Relaxed structures from a DFT study of anatase TiO2 with 1 Lu for Ti and 1 interstitial H in 8 formula units; lowest arrangement found, stress-free

They can include metastable forms, forms that only their symmetry keeps from distorting, and reference structures, such as a clean host or a free molecule. Many lattices were held, and may come from another functional. Learned potentials proposed many of the starting structures, and made any amorphous part.

A crystal, started in the anatase structure (LuTi7HO16), loosely relaxed in PBEsol with the lattice free:
{"group": "Cm", "cell": {"a": 7.582, "b": 7.642, "c": 9.817, "beta": 90.21}, "sites": [["H", "2a", 0.2925, 0.5, 0.2399], ["Lu", "2a", 0.4834, 0.5, 0.0014], ["O", "2a", 0.0342, 0.5, 0.2454], ["O", "2a", 0.2229, 0.5, 0.9381], ["O", "2a", 0.23, 0.5, 0.5358], ["O", "2a", 0.2381, 0, 0.5421], ["O", "2a", 0.2459, 0, 0.9415], ["O", "2a", 0.4228, 0.5, 0.2276], ["O", "2a", 0.4832, 0.5, 0.7766], ["O", "2a", 0.4834, 0, 0.7834], ["O", "4b", 0.2319, 0.2152, 0.2971], ["O", "4b", 0.2326, 0.2502, 0.7007], ["O", "4b", 0.4826, 0.2532, 0.462], ["O", "4b", 0.4827, 0.2285, 0.0639], ["Ti", "2a", 0.2319, 0, 0.7433], ["Ti", "2a", 0.236, 0.5, 0.7395], ["Ti", "2a", 0.4862, 0, 0.9863], ["Ti", "4b", 0.2332, 0.2471, 0.5039], ["Ti", "4b", 0.4848, 0.2328, 0.2623]]}

A crystal, started in the anatase structure (LuTi7HO16), relaxed in PBEsol with the lattice free:
{"group": "Cm", "cell": {"a": 7.616, "b": 7.557, "c": 9.906, "beta": 90.34}, "sites": [["H", "2a", 0.1946, 0.5, 0.7513], ["Lu", "2a", 0.4908, 0.5, 0.0011], ["O", "2a", 0.0651, 0.5, 0.7481], ["O", "2a", 0.2319, 0.5, 0.0657], ["O", "2a", 0.2388, 0.5, 0.4659], ["O", "2a", 0.2521, 0, 0.064], ["O", "2a", 0.2565, 0, 0.4602], ["O", "2a", 0.4671, 0.5, 0.7782], ["O", "2a", 0.4929, 0.5, 0.2267], ["O", "2a", 0.4932, 0, 0.2196], ["O", "4b", 0.2431, 0.2503, 0.3031], ["O", "4b", 0.2514, 0.2175, 0.7038], ["O", "4b", 0.4877, 0.2236, 0.9366], ["O", "4b", 0.4969, 0.2605, 0.5417], ["Ti", "2a", 0.2393, 0, 0.2587], ["Ti", "2a", 0.2453, 0.5, 0.2614], ["Ti", "2a", 0.4928, 0, 0.0213], ["Ti", "4b", 0.2471, 0.2476, 0.4994], ["Ti", "4b", 0.4876, 0.2546, 0.7394]]}

A crystal, started in the anatase structure (LuTi7HO16), relaxed in r2SCAN+rVV10 with the lattice free:
{"group": "Cm", "cell": {"a": 7.624, "b": 7.566, "c": 9.89, "beta": 90.3}, "sites": [["H", "2a", 0.1904, 0.5, 0.7505], ["Lu", "2a", 0.4913, 0.5, 0.0013], ["O", "2a", 0.0629, 0.5, 0.7469], ["O", "2a", 0.2325, 0.5, 0.0654], ["O", "2a", 0.2377, 0.5, 0.4663], ["O", "2a", 0.2524, 0, 0.0636], ["O", "2a", 0.258, 0, 0.4604], ["O", "2a", 0.4667, 0.5, 0.7781], ["O", "2a", 0.4933, 0.5, 0.2278], ["O", "2a", 0.4935, 0, 0.2201], ["O", "4b", 0.2433, 0.2503, 0.3028], ["O", "4b", 0.2514, 0.2174, 0.7041], ["O", "4b", 0.4889, 0.2235, 0.9369], ["O", "4b", 0.4969, 0.262, 0.5414], ["Ti", "2a", 0.2401, 0, 0.2587], ["Ti", "2a", 0.2461, 0.5, 0.2616], ["Ti", "2a", 0.4933, 0, 0.0216], ["Ti", "4b", 0.2468, 0.2474, 0.4994], ["Ti", "4b", 0.4878, 0.2553, 0.7395]]}

A crystal, started in the anatase structure (LuTi7HO16), relaxed in LDA with the lattice free:
{"group": "Cm", "cell": {"a": 7.544, "b": 7.5, "c": 9.811, "beta": 90.29}, "sites": [["H", "2a", 0.2015, 0.5, 0.7551], ["Lu", "2a", 0.4905, 0.5, 0.0006], ["O", "2a", 0.0698, 0.5, 0.7518], ["O", "2a", 0.2314, 0.5, 0.065], ["O", "2a", 0.2397, 0.5, 0.4663], ["O", "2a", 0.2523, 0, 0.0628], ["O", "2a", 0.2553, 0, 0.4601], ["O", "2a", 0.4617, 0.5, 0.7768], ["O", "2a", 0.4925, 0.5, 0.2262], ["O", "2a", 0.4928, 0, 0.2193], ["O", "4b", 0.2424, 0.2502, 0.3026], ["O", "4b", 0.2503, 0.2147, 0.704], ["O", "4b", 0.4869, 0.225, 0.9365], ["O", "4b", 0.4964, 0.2586, 0.5413], ["Ti", "2a", 0.2402, 0, 0.2584], ["Ti", "2a", 0.2455, 0.5, 0.2615], ["Ti", "2a", 0.4929, 0, 0.0195], ["Ti", "4b", 0.2461, 0.2474, 0.4995], ["Ti", "4b", 0.4889, 0.2539, 0.7396]]}
